Relaxed structures from a DFT study of these cases:
- the reaction C6H17N2Si* + H2O → SiMe2(NMe2)2 + OH* at a full inhibitor layer of bis(dimethylamino)dimethylsilane (bound by SiMe2(NMe2)2 → SiC6H17N2* + ½ H2; 2.0 per nm²) on bare Mo(110)
- H2O adsorbed on a full inhibitor layer of bis(dimethylamino)dimethylsilane (bound by SiMe2(NMe2)2 → SiC6H17N2* + ½ H2; 2.0 per nm²) on bare Mo(110)

They can include metastable forms and reference structures, such as a clean host or a free molecule. Learned potentials proposed many of the starting structures, and made any amorphous part.

A slab (C18H53Mo88N6OSi3), relaxed in r2SCAN+rVV10 with the first 44 atoms held:
169
Lattice="12.9631 0 0 -6.1003 11.8623 0 0 0 27.5" pbc="T T F"
Mo 6.482 0 6
Mo 9.15 0.539 6
Mo 11.819 1.078 6
Mo 1.525 1.618 6
Mo 4.194 2.157 6
Mo 6.863 2.696 6
Mo 9.532 3.235 6
Mo -0.762 3.774 6
Mo 1.906 4.314 6
Mo 4.575 4.853 6
Mo 7.244 5.392 6
Mo -3.05 5.931 6
Mo -0.381 6.47 6
Mo 2.288 7.01 6
Mo 4.957 7.549 6
Mo 7.625 8.088 6
Mo -2.669 8.627 6
Mo 0 9.166 6
Mo 2.669 9.706 6
Mo 5.338 10.245 6
Mo -4.957 10.784 6
Mo -2.288 11.323 6
Mo 0 0 8.223
Mo 2.669 0.539 8.223
Mo 5.338 1.078 8.223
Mo 8.007 1.618 8.223
Mo 10.676 2.157 8.223
Mo 0.381 2.696 8.223
Mo 3.05 3.235 8.223
Mo 5.719 3.774 8.223
Mo 8.388 4.314 8.223
Mo -1.906 4.853 8.223
Mo 0.763 5.392 8.223
Mo 3.431 5.931 8.223
Mo 6.1 6.47 8.223
Mo 8.769 7.01 8.223
Mo -1.525 7.549 8.223
Mo 1.144 8.088 8.223
Mo 3.813 8.627 8.223
Mo 6.482 9.166 8.223
Mo -3.813 9.706 8.223
Mo -1.144 10.245 8.223
Mo 1.525 10.784 8.223
Mo 4.194 11.323 8.223
Mo 1.528 1.609 10.447
Mo 4.197 2.149 10.448
Mo 6.872 2.694 10.434
Mo 4.567 4.855 10.445
Mo 2.264 7.023 10.44
Mo 5.347 10.229 10.439
Mo -4.974 10.791 10.442
Mo -2.285 11.309 10.45
Mo 6.487 0.007 10.454
Mo 9.166 0.552 10.474
Mo 11.805 1.072 10.472
Mo 9.523 3.237 10.475
Mo -0.788 3.761 10.461
Mo 1.901 4.314 10.451
Mo 7.261 5.405 10.478
Mo -3.036 5.952 10.481
Mo -0.371 6.472 10.454
Mo 4.948 7.536 10.464
Mo 7.63 8.091 10.474
Mo -2.667 8.621 10.482
Mo 0.003 9.162 10.469
Mo 2.671 9.71 10.473
Mo 2.673 0.552 12.588
Mo 5.311 1.11 12.578
Mo 7.96 1.691 12.637
Mo 0.386 2.696 12.574
Mo 2.997 3.143 12.596
Mo 5.646 3.798 12.551
Mo 8.413 4.366 12.59
Mo -1.911 4.854 12.585
Mo 0.822 5.336 12.57
Mo 3.481 5.828 12.61
Mo 6.118 6.505 12.633
Mo 1.189 8.004 12.629
Mo 3.828 8.624 12.591
Mo 6.453 9.174 12.584
Mo -3.747 9.717 12.61
Mo -1.136 10.312 12.626
Mo 1.514 10.783 12.6
Mo 4.122 11.344 12.642
Mo 6.843 11.855 12.562
Mo 10.715 2.14 12.735
Mo 8.705 7.072 12.744
Mo -1.471 7.528 12.674
C 4.898 5.338 14.376
H 5.354 4.28 14.482
O 2.547 8.249 14.505
H 5.787 6.017 14.616
C -2.637 10.169 14.584
H -1.522 10.363 14.677
H 1.929 10.903 14.742
C 3.034 11.133 14.652
H 8.791 3.782 14.889
H 6.62 8.545 14.895
H 2.427 9.105 14.944
H -2.52 5.673 15.006
H 7.849 9.824 14.995
H 5.651 11.6 15.002
H -0.088 1.105 15.139
N 7.891 1.876 15.058
N -1.504 7.512 15.123
H -3.057 11.047 15.098
N 10.834 1.661 15.189
H 5.79 1.874 15.19
H 1.023 3.721 15.159
H 7.05 3.789 15.231
H 2.797 7.542 15.245
N 8.574 7.825 15.238
H 3.56 10.354 15.222
H -0.782 5.555 15.259
H 6.519 0.286 15.433
H 0.561 7.364 15.395
C 7.538 8.866 15.42
C 11.921 0.699 15.504
Si 9.276 0.862 15.54
C 7.989 3.286 15.459
H 1.346 5.413 15.478
C -1.675 6.115 15.545
H -0.048 9.017 15.492
C 6.639 1.348 15.65
Si -2.831 8.621 15.554
H -0.856 3.245 15.655
H 5.04 7.891 15.664
H 10.409 3.641 15.831
H 7.189 6.376 15.825
C -0.259 7.981 15.763
H 2.635 2.034 15.868
C 1.421 4.415 15.918
C 11.144 2.863 15.985
Si 4.07 5.217 16.05
H 8.853 5.861 16.007
C 8.186 6.708 16.113
N 2.787 4.103 16.232
H 8.192 3.401 16.537
N 3.429 6.834 16.489
H 7.29 9.005 16.484
H 12.005 0.534 16.59
H -1.819 6.02 16.635
C 4.504 7.829 16.61
H 6.614 1.511 16.738
C 2.939 2.726 16.666
H 0.778 4.364 16.814
H 4.074 8.816 16.815
H 3.974 2.504 16.923
H -0.317 7.881 16.856
H 11.204 2.627 17.059
H 5.754 3.767 17.205
H 8.159 7.015 17.17
C 9.187 0.657 17.414
C 5.305 4.744 17.389
H 5.203 7.595 17.423
C -2.754 8.915 17.415
H 6.128 5.454 17.474
H 2.316 2.529 17.551
H 1.775 6.167 17.629
H 8.329 0.035 17.682
C 2.587 6.888 17.69
H -1.912 9.563 17.669
H 10.079 0.153 17.794
H 2.156 7.89 17.785
H -3.66 9.427 17.751
H 9.091 1.601 17.957
H -2.659 7.998 18.004
H 4.802 4.691 18.36
H 3.166 6.686 18.6

A slab (C18H53Mo88N6OSi3), relaxed in r2SCAN+rVV10 with the first 44 atoms held:
169
Lattice="12.9631 0 0 -6.1003 11.8623 0 0 0 27.5" pbc="T T F"
Mo 6.482 0 6
Mo 9.15 0.539 6
Mo 11.819 1.078 6
Mo 1.525 1.618 6
Mo 4.194 2.157 6
Mo 6.863 2.696 6
Mo 9.532 3.235 6
Mo -0.762 3.774 6
Mo 1.906 4.314 6
Mo 4.575 4.853 6
Mo 7.244 5.392 6
Mo -3.05 5.931 6
Mo -0.381 6.47 6
Mo 2.288 7.01 6
Mo 4.957 7.549 6
Mo 7.625 8.088 6
Mo -2.669 8.627 6
Mo 0 9.166 6
Mo 2.669 9.706 6
Mo 5.338 10.245 6
Mo -4.957 10.784 6
Mo -2.288 11.323 6
Mo 0 0 8.223
Mo 2.669 0.539 8.223
Mo 5.338 1.078 8.223
Mo 8.007 1.618 8.223
Mo 10.676 2.157 8.223
Mo 0.381 2.696 8.223
Mo 3.05 3.235 8.223
Mo 5.719 3.774 8.223
Mo 8.388 4.314 8.223
Mo -1.906 4.853 8.223
Mo 0.763 5.392 8.223
Mo 3.431 5.931 8.223
Mo 6.1 6.47 8.223
Mo 8.769 7.01 8.223
Mo -1.525 7.549 8.223
Mo 1.144 8.088 8.223
Mo 3.813 8.627 8.223
Mo 6.482 9.166 8.223
Mo -3.813 9.706 8.223
Mo -1.144 10.245 8.223
Mo 1.525 10.784 8.223
Mo 4.194 11.323 8.223
Mo 6.873 2.685 10.429
Mo -0.379 6.457 10.445
Mo 2.261 7.022 10.423
Mo 5.36 10.236 10.44
Mo -4.972 10.796 10.437
Mo 6.481 0.004 10.462
Mo 9.164 0.544 10.479
Mo 11.81 1.073 10.468
Mo 1.545 1.627 10.466
Mo 4.2 2.158 10.461
Mo 9.518 3.231 10.476
Mo -0.788 3.761 10.461
Mo 1.912 4.32 10.472
Mo 4.559 4.85 10.454
Mo 7.256 5.403 10.474
Mo -3.045 5.944 10.475
Mo 4.941 7.541 10.466
Mo 7.632 8.096 10.473
Mo -2.675 8.62 10.48
Mo -0.006 9.165 10.461
Mo 2.671 9.717 10.461
Mo -2.287 11.313 10.46
Mo 5.65 3.796 12.537
Mo 2.683 0.57 12.567
Mo 5.327 1.095 12.591
Mo 7.973 1.65 12.634
Mo 0.374 2.696 12.554
Mo 8.409 4.347 12.584
Mo -1.929 4.832 12.585
Mo 0.808 5.369 12.552
Mo 3.466 5.903 12.624
Mo 6.123 6.517 12.62
Mo -1.497 7.508 12.645
Mo 1.169 8.056 12.561
Mo 3.817 8.602 12.562
Mo 6.483 9.181 12.573
Mo -3.758 9.71 12.628
Mo -1.149 10.3 12.634
Mo 1.543 10.719 12.636
Mo 4.146 11.326 12.624
Mo 6.857 11.855 12.579
Mo 10.715 2.12 12.743
Mo 2.986 3.187 12.759
Mo 8.708 7.048 12.756
C 4.965 5.327 14.313
H 5.559 4.332 14.417
C -2.656 10.051 14.61
C 3.092 10.969 14.632
H 5.727 6.076 14.685
H -1.553 10.295 14.705
H 2.001 10.683 14.718
H -2.353 5.522 14.94
N 7.923 1.703 15.048
H 0.797 3.196 15.016
H 8.754 3.64 14.958
N -1.43 7.421 15.029
H 7.721 9.564 15.039
H 5.71 11.537 14.96
H -0.061 1.065 15.11
H 5.835 1.638 15.091
H 0.672 7.365 15.134
H 3.6 10.14 15.142
H -3.114 10.895 15.144
N 10.845 1.568 15.197
H 1.241 4.91 15.21
H -0.605 5.509 15.196
N 8.618 7.632 15.239
H 4.006 7.653 15.182
H 6.583 8.216 15.188
N 2.836 3.548 15.321
H 7.018 3.575 15.273
H -0.02 8.985 15.335
H 6.59 0.064 15.359
C 11.962 0.632 15.478
Si 9.319 0.7 15.535
H 2.369 1.517 15.546
C 7.969 3.1 15.504
C -1.528 6.021 15.466
Si -2.788 8.471 15.54
C 7.543 8.609 15.549
C 6.674 1.126 15.587
C 1.437 3.897 15.567
C -0.157 7.931 15.587
H -0.969 3.255 15.66
H 4.07 1.886 15.785
Si 3.949 4.89 15.794
H 9.008 5.642 15.884
H 7.318 6.104 15.854
C 3.065 2.246 15.975
C 11.106 2.757 16.035
H 10.291 3.466 15.992
H 2.581 8.236 16.031
C 8.325 6.457 16.084
C 3.474 7.607 16.138
N 3.112 6.245 16.459
H 12.063 0.443 16.558
H 8.143 3.181 16.589
H 1.175 3.834 16.636
H -1.673 5.93 16.555
H 7.466 8.784 16.633
H 6.591 1.282 16.672
H -0.121 7.803 16.675
H 4.112 8.057 16.92
H 5.535 3.283 16.956
H 2.895 2.302 17.06
H 11.274 2.473 17.083
H 1.466 9.74 17.072
C 5.017 4.211 17.188
H 8.365 6.712 17.153
C 9.239 0.534 17.413
H 5.772 4.961 17.444
C -2.633 8.701 17.401
H -1.747 9.298 17.631
H 8.303 0.065 17.719
C 2.486 6.151 17.764
H 1.547 6.716 17.789
H -3.498 9.241 17.797
H 3.957 11.768 17.777
H 9.309 1.493 17.933
O 1.069 9.697 17.949
H 2.259 5.115 18.02
H -2.549 7.763 17.957
H 4.422 4.034 18.088
H 1.819 9.796 18.542
H 3.134 6.555 18.558

A slab (C18H51Mo88N6Si3), relaxed in r2SCAN+rVV10 with the first 44 atoms held:
166
Lattice="12.9631 0 0 -6.1003 11.8623 0 0 0 27.5" pbc="T T F"
Mo 6.482 0 6
Mo 9.15 0.539 6
Mo 11.819 1.078 6
Mo 1.525 1.618 6
Mo 4.194 2.157 6
Mo 6.863 2.696 6
Mo 9.532 3.235 6
Mo -0.762 3.774 6
Mo 1.906 4.314 6
Mo 4.575 4.853 6
Mo 7.244 5.392 6
Mo -3.05 5.931 6
Mo -0.381 6.47 6
Mo 2.288 7.01 6
Mo 4.957 7.549 6
Mo 7.625 8.088 6
Mo -2.669 8.627 6
Mo 0 9.166 6
Mo 2.669 9.706 6
Mo 5.338 10.245 6
Mo -4.957 10.784 6
Mo -2.288 11.323 6
Mo 0 0 8.223
Mo 2.669 0.539 8.223
Mo 5.338 1.078 8.223
Mo 8.007 1.618 8.223
Mo 10.676 2.157 8.223
Mo 0.381 2.696 8.223
Mo 3.05 3.235 8.223
Mo 5.719 3.774 8.223
Mo 8.388 4.314 8.223
Mo -1.906 4.853 8.223
Mo 0.763 5.392 8.223
Mo 3.431 5.931 8.223
Mo 6.1 6.47 8.223
Mo 8.769 7.01 8.223
Mo -1.525 7.549 8.223
Mo 1.144 8.088 8.223
Mo 3.813 8.627 8.223
Mo 6.482 9.166 8.223
Mo -3.813 9.706 8.223
Mo -1.144 10.245 8.223
Mo 1.525 10.784 8.223
Mo 4.194 11.323 8.223
Mo 6.872 2.686 10.431
Mo -0.378 6.456 10.448
Mo 2.261 7.021 10.424
Mo 5.359 10.237 10.44
Mo -4.972 10.796 10.436
Mo 6.48 0.005 10.459
Mo 9.164 0.545 10.477
Mo 11.812 1.076 10.466
Mo 1.546 1.628 10.464
Mo 4.2 2.158 10.461
Mo 9.518 3.23 10.479
Mo -0.789 3.761 10.461
Mo 1.912 4.319 10.473
Mo 4.561 4.85 10.455
Mo 7.256 5.404 10.475
Mo -3.045 5.944 10.477
Mo 4.94 7.542 10.467
Mo 7.633 8.097 10.472
Mo -2.675 8.617 10.482
Mo -0.008 9.162 10.46
Mo 2.67 9.715 10.458
Mo -2.287 11.313 10.459
Mo 5.652 3.799 12.543
Mo 2.682 0.57 12.566
Mo 5.328 1.096 12.588
Mo 7.973 1.65 12.637
Mo 0.366 2.69 12.556
Mo 8.408 4.345 12.587
Mo -1.929 4.83 12.584
Mo 0.808 5.368 12.557
Mo 3.466 5.909 12.626
Mo 6.122 6.521 12.619
Mo 1.168 8.052 12.56
Mo 3.813 8.604 12.564
Mo 6.486 9.183 12.571
Mo -3.759 9.71 12.628
Mo -1.15 10.298 12.63
Mo 1.54 10.715 12.624
Mo 4.153 11.329 12.612
Mo 6.86 11.855 12.579
Mo -1.494 7.507 12.656
Mo 10.716 2.115 12.754
Mo 2.986 3.189 12.755
Mo 8.713 7.049 12.757
C 4.961 5.337 14.32
H 5.584 4.361 14.423
C -2.664 10.066 14.609
C 3.09 10.924 14.584
H 5.699 6.104 14.698
H -1.56 10.306 14.7
H 1.998 10.64 14.688
N 7.905 1.656 15.049
H 0.747 3.27 14.972
H 8.742 3.589 14.976
H -2.318 5.547 14.971
H 5.679 11.497 15.034
H -0.093 1.027 15.143
H 5.813 1.605 15.106
H 1.256 4.97 15.131
N -1.416 7.451 15.062
H 7.717 9.561 15.058
H 3.585 10.095 15.106
H -3.121 10.912 15.139
N 10.817 1.534 15.227
H 0.689 7.425 15.178
N 8.619 7.629 15.235
H 3.883 7.674 15.192
H 6.582 8.208 15.169
H 6.564 0.022 15.335
H 7.014 3.528 15.321
N 2.801 3.561 15.294
H -0.582 5.544 15.28
H -0.02 9.035 15.366
Si 9.296 0.637 15.519
C 11.933 0.602 15.528
H 2.275 1.545 15.527
C 7.967 3.044 15.528
C 1.41 3.958 15.513
C -1.513 6.056 15.515
Si -2.797 8.485 15.538
C 7.536 8.598 15.548
C 6.654 1.079 15.583
C -0.151 7.983 15.62
H 3.983 1.87 15.788
H 10.373 3.522 15.837
Si 3.937 4.878 15.789
H 9 5.625 15.84
H -0.904 3.069 15.922
H 7.316 6.106 15.851
C 2.983 2.257 15.962
C 11.047 2.713 16.087
C 8.33 6.445 16.068
C 3.489 7.59 16.211
H 2.621 8.258 16.281
N 3.105 6.221 16.488
H 12.038 0.442 16.612
H 8.163 3.106 16.611
H 1.134 3.937 16.581
H -1.691 5.979 16.601
H 7.445 8.753 16.634
H 6.583 1.217 16.672
H -0.118 7.854 16.711
H 5.509 3.23 16.911
H 4.251 7.961 16.918
H 2.799 2.327 17.045
H 8.392 6.682 17.14
H 10.939 2.463 17.152
C 5 4.158 17.165
C 9.171 0.359 17.38
H 5.765 4.894 17.434
C -2.677 8.735 17.403
H -1.826 9.38 17.636
H 2.245 11.538 17.592
C 2.519 6.09 17.808
H -3.569 9.239 17.785
H 3.979 11.747 17.761
H 1.584 6.662 17.874
H 9.006 1.269 17.964
H 2.284 5.049 18.037
H -2.555 7.808 17.97
H 4.409 3.967 18.064
H 3.191 6.461 18.598

A slab (C12H35Mo88N4OSi2), relaxed in r2SCAN+rVV10 with the first 44 atoms held:
142
Lattice="12.9631 0 0 -6.1003 11.8623 0 0 0 27.5" pbc="T T F"
Mo 6.482 0 6
Mo 9.15 0.539 6
Mo 11.819 1.078 6
Mo 1.525 1.618 6
Mo 4.194 2.157 6
Mo 6.863 2.696 6
Mo 9.532 3.235 6
Mo -0.762 3.774 6
Mo 1.906 4.314 6
Mo 4.575 4.853 6
Mo 7.244 5.392 6
Mo -3.05 5.931 6
Mo -0.381 6.47 6
Mo 2.288 7.01 6
Mo 4.957 7.549 6
Mo 7.625 8.088 6
Mo -2.669 8.627 6
Mo 0 9.166 6
Mo 2.669 9.706 6
Mo 5.338 10.245 6
Mo -4.957 10.784 6
Mo -2.288 11.323 6
Mo 0 0 8.223
Mo 2.669 0.539 8.223
Mo 5.338 1.078 8.223
Mo 8.007 1.618 8.223
Mo 10.676 2.157 8.223
Mo 0.381 2.696 8.223
Mo 3.05 3.235 8.223
Mo 5.719 3.774 8.223
Mo 8.388 4.314 8.223
Mo -1.906 4.853 8.223
Mo 0.763 5.392 8.223
Mo 3.431 5.931 8.223
Mo 6.1 6.47 8.223
Mo 8.769 7.01 8.223
Mo -1.525 7.549 8.223
Mo 1.144 8.088 8.223
Mo 3.813 8.627 8.223
Mo 6.482 9.166 8.223
Mo -3.813 9.706 8.223
Mo -1.144 10.245 8.223
Mo 1.525 10.784 8.223
Mo 4.194 11.323 8.223
Mo 4.195 2.154 10.449
Mo 6.865 2.688 10.443
Mo 2.258 7.017 10.43
Mo 5.353 10.24 10.432
Mo 6.49 0.012 10.466
Mo 9.163 0.547 10.48
Mo 11.804 1.073 10.456
Mo 1.521 1.606 10.459
Mo 9.523 3.234 10.471
Mo -0.777 3.76 10.464
Mo 1.91 4.322 10.457
Mo 4.566 4.859 10.456
Mo 7.241 5.392 10.471
Mo -3.045 5.928 10.46
Mo -0.38 6.465 10.451
Mo 4.939 7.536 10.469
Mo 7.632 8.084 10.46
Mo -2.665 8.611 10.451
Mo -0.001 9.18 10.465
Mo 2.676 9.72 10.473
Mo -4.961 10.787 10.467
Mo -2.292 11.312 10.473
Mo 2.723 0.576 12.62
Mo 5.3 1.064 12.607
Mo 7.966 1.684 12.628
Mo 0.388 2.705 12.556
Mo 2.993 3.162 12.606
Mo 5.621 3.796 12.552
Mo 8.401 4.348 12.591
Mo -1.907 4.872 12.578
Mo 0.788 5.401 12.605
Mo 6.123 6.504 12.649
Mo 8.769 7.043 12.617
Mo -1.534 7.553 12.6
Mo 1.146 8.054 12.574
Mo 3.811 8.588 12.579
Mo 6.437 9.099 12.572
Mo -1.103 10.241 12.589
Mo 1.565 10.736 12.647
Mo 4.196 11.349 12.634
Mo 6.844 11.79 12.607
Mo 10.73 2.15 12.726
Mo 3.444 5.893 12.652
Mo -3.836 9.662 12.651
O -4.449 11.28 14.061
C 4.904 5.403 14.364
H 5.321 4.339 14.498
C 3.107 11.171 14.616
H 5.792 6.056 14.665
H 8.649 3.86 14.842
H 2.032 10.858 14.757
N 7.879 1.878 15.007
H -4.283 11.334 15.009
H 5.776 1.766 15.109
N 10.81 1.837 15.127
H 4.157 7.983 15.075
H -0.089 1.381 15.193
H 1.094 3.422 15.2
H 3.647 10.388 15.156
H 5.724 11.817 15.205
H 6.929 3.731 15.263
H 6.59 0.223 15.422
C 7.909 3.29 15.424
H 10.365 3.908 15.437
Si 9.306 0.92 15.497
H 2.524 8.527 15.533
C 11.935 0.976 15.584
C 6.648 1.297 15.593
H -0.928 3.455 15.643
H 1.21 5.136 15.615
H 2.962 1.895 15.848
C 11.013 3.131 15.827
C 3.436 8.036 15.903
C 1.464 4.131 15.961
Si 4.005 5.291 16.031
N 2.885 3.981 16.137
N 3.144 6.723 16.413
H 8.169 3.405 16.487
C 3.226 2.653 16.602
H 11.989 0.958 16.681
H 6.592 1.502 16.671
H 3.88 8.683 16.679
H 4.293 2.565 16.797
H 10.866 3.027 16.911
H 0.924 3.933 16.902
H 5.847 4.025 17.254
C 5.324 4.979 17.337
H 6.08 5.768 17.285
H 1.299 7.185 17.321
C 9.23 0.711 17.364
H 2.689 2.411 17.533
H 8.36 0.105 17.626
C 2.284 6.772 17.579
H 10.107 0.173 17.731
H 9.162 1.649 17.921
H 2.134 5.773 17.99
H 4.87 5.019 18.331
H 2.715 7.404 18.369

A slab (C12H35Mo88N4OSi2), relaxed in r2SCAN+rVV10 with the first 44 atoms held:
142
Lattice="12.9631 0 0 -6.1003 11.8623 0 0 0 27.5" pbc="T T F"
Mo 6.482 0 6
Mo 9.15 0.539 6
Mo 11.819 1.078 6
Mo 1.525 1.618 6
Mo 4.194 2.157 6
Mo 6.863 2.696 6
Mo 9.532 3.235 6
Mo -0.762 3.774 6
Mo 1.906 4.314 6
Mo 4.575 4.853 6
Mo 7.244 5.392 6
Mo -3.05 5.931 6
Mo -0.381 6.47 6
Mo 2.288 7.01 6
Mo 4.956 7.549 6
Mo 7.625 8.088 6
Mo -2.669 8.627 6
Mo 0 9.166 6
Mo 2.669 9.706 6
Mo 5.338 10.245 6
Mo -4.956 10.784 6
Mo -2.288 11.323 6
Mo 0 0 8.223
Mo 2.669 0.539 8.223
Mo 5.338 1.078 8.223
Mo 8.007 1.618 8.223
Mo 10.676 2.157 8.223
Mo 0.381 2.696 8.223
Mo 3.05 3.235 8.223
Mo 5.719 3.774 8.223
Mo 8.388 4.314 8.223
Mo -1.906 4.853 8.223
Mo 0.763 5.392 8.223
Mo 3.431 5.931 8.223
Mo 6.1 6.47 8.223
Mo 8.769 7.01 8.223
Mo -1.525 7.549 8.223
Mo 1.144 8.088 8.223
Mo 3.813 8.627 8.223
Mo 6.482 9.166 8.223
Mo -3.813 9.706 8.223
Mo -1.144 10.245 8.223
Mo 1.525 10.784 8.223
Mo 4.194 11.323 8.223
Mo 1.527 1.628 10.438
Mo 6.867 2.692 10.431
Mo 2.261 7.018 10.431
Mo 7.624 8.083 10.445
Mo 5.355 10.236 10.429
Mo 6.493 0.005 10.471
Mo 9.164 0.545 10.481
Mo 11.817 1.072 10.461
Mo 4.193 2.154 10.463
Mo 9.521 3.235 10.468
Mo -0.779 3.762 10.461
Mo 1.91 4.327 10.461
Mo 4.566 4.864 10.458
Mo 7.238 5.395 10.471
Mo -3.048 5.932 10.452
Mo -0.383 6.468 10.454
Mo 4.939 7.54 10.476
Mo -2.662 8.635 10.474
Mo 0.014 9.177 10.456
Mo 2.682 9.718 10.47
Mo -4.95 10.795 10.471
Mo -2.285 11.318 10.475
Mo 2.717 0.552 12.644
Mo 5.369 1.15 12.586
Mo 7.97 1.695 12.638
Mo 0.407 2.681 12.563
Mo 3.007 3.15 12.609
Mo 5.634 3.82 12.569
Mo 8.405 4.355 12.588
Mo -1.902 4.849 12.584
Mo 0.795 5.38 12.596
Mo 6.14 6.536 12.646
Mo 8.781 7.035 12.613
Mo -1.516 7.52 12.588
Mo 1.144 8.06 12.569
Mo 3.809 8.605 12.573
Mo 6.494 9.168 12.584
Mo -3.857 9.634 12.626
Mo -1.091 10.27 12.648
Mo 4.16 11.35 12.626
Mo 6.846 11.84 12.569
Mo 10.732 2.146 12.727
Mo 3.45 5.902 12.657
Mo 1.525 10.737 12.653
O -2.756 10.796 14.05
C 4.922 5.418 14.361
H 5.361 4.364 14.507
C 3.088 11.147 14.611
H 5.801 6.087 14.659
H 2.01 10.849 14.758
H 8.693 3.844 14.874
N 7.9 1.872 15.022
H -2.851 10.673 14.999
H -0.071 1.269 15.122
H 5.799 1.785 15.132
N 10.834 1.78 15.111
H 4.128 7.987 15.069
H 3.619 10.355 15.148
H 5.706 11.732 15.133
H 1.18 3.309 15.233
H 6.973 3.734 15.293
H 6.595 0.227 15.42
Si 9.318 0.891 15.495
C 11.949 0.883 15.526
C 7.948 3.28 15.453
H 10.425 3.848 15.479
H 2.482 8.509 15.505
C 6.665 1.298 15.607
H -0.867 3.371 15.623
H 1.229 5.035 15.61
C 11.076 3.056 15.832
H 3.105 1.873 15.898
C 3.394 8.028 15.887
C 1.521 4.049 15.978
Si 4.023 5.302 16.03
N 2.947 3.959 16.16
N 3.11 6.709 16.386
H 8.205 3.38 16.518
H 12.03 0.84 16.62
C 3.337 2.65 16.642
H 6.618 1.488 16.688
H 3.818 8.677 16.672
H 4.405 2.61 16.848
H 10.96 2.93 16.917
H 0.988 3.848 16.922
H 5.917 4.127 17.268
C 5.354 5.059 17.338
H 6.077 5.878 17.275
H 1.242 7.137 17.261
C 9.258 0.678 17.363
C 2.231 6.746 17.538
H 8.387 0.076 17.632
H 2.804 2.4 17.572
H 10.136 0.135 17.719
H 9.199 1.615 17.922
H 2.096 5.747 17.953
H 4.899 5.094 18.333
H 2.636 7.392 18.331
